Crystal record: Ba4YSbS8 (Cmmm)

This crystal was modelled from Ba4YSbO8 (Cmmm; itself a constructed crystal) by replacing O by S.

VASP relaxed the cell in r2SCAN, with PBE PAW potentials (S, Y_sv, Sb, Ba_sv_GW), a 520 eV cutoff, Gaussian smearing of 0.02 eV. That geometry also served for G0W0@HSE06 (VASP). A copy was also relaxed with PBEsol (Quantum ESPRESSO) and the machine-learned potential MACE-MPA-0.

Computing times, on virtual CPUs of a shared Intel Xeon server
Method | k-points | One run
r2SCAN (VASP) | 4×4×4 | not given
PBEsol (Quantum ESPRESSO) | 4×4×4 | 3.3 min on 8 CPUs
SCAN (VASP) | 4×4×4 | not given
TASK (VASP) | 4×4×4 | not given
PBE0 (VASP) | 2×2×2 | not given
HSE06 (VASP) | 2×2×2 | not given
G0W0@HSE06 (VASP) | 2×2×2 | not given
evGW0@r2SCAN (VASP) | 2×2×2 | not given
MACE-MPA-0 | n/a | under 1 s on 1 CPU
One run is the wall time to compute the 14-atom cell from scratch, at fixed geometry with those k-points, plus any analysis of its bands, orbitals and charges, which differs between methods.

A machine-learned potential finds that this structure, once disturbed, distorts and gains at least 16 meV per atom. The G0W0@HSE06 gap is rough, as its basis and k-mesh aren't fully converged. Spin-orbit coupling is left out of the properties listed below, though the crystal holds Sb. The formation energy's elemental references include the S8 molecule.

The crystal is orthorhombic, Cmmm (No. 65), with a = 7.120 Å, b = 15.885 Å, c = 7.134 Å. Its sites are S 4i (0, 0.1689, 0), 4j (0, 0.3408, 1/2), 8o (0.256, 0, 0.261); Y 2a (0, 0, 0); Sb 2c (0, 1/2, 1/2); Ba 4i (0, 0.3582, 0), 4j (0, 0.1419, 1/2). Y has 6 S at 2.61 to 2.68 Å; Sb has 6 S at 2.43 to 2.53 Å.

Method | Band gap (eV) | Formation energy (eV/atom) | Volume per atom (Å³)
r2SCAN | 0.74 | −1.850 | 28.82
G0W0@HSE06 | 2.02 | n/a | n/a
PBEsol | 0.40 | −1.614 | 27.94
MACE-MPA-0 | n/a | −1.580 | 29.99

In r2SCAN the gap is nearly direct; the valence edge is mainly S p; the conduction edge is mainly S p and Sb s. The self-consistent evGW0@r2SCAN in the program VASP gives a band gap of 1.99 eV.

At 0 K, MACE-MPA-0 finds it unstable, with imaginary vibration at the zone centre (down to 56i cm⁻¹).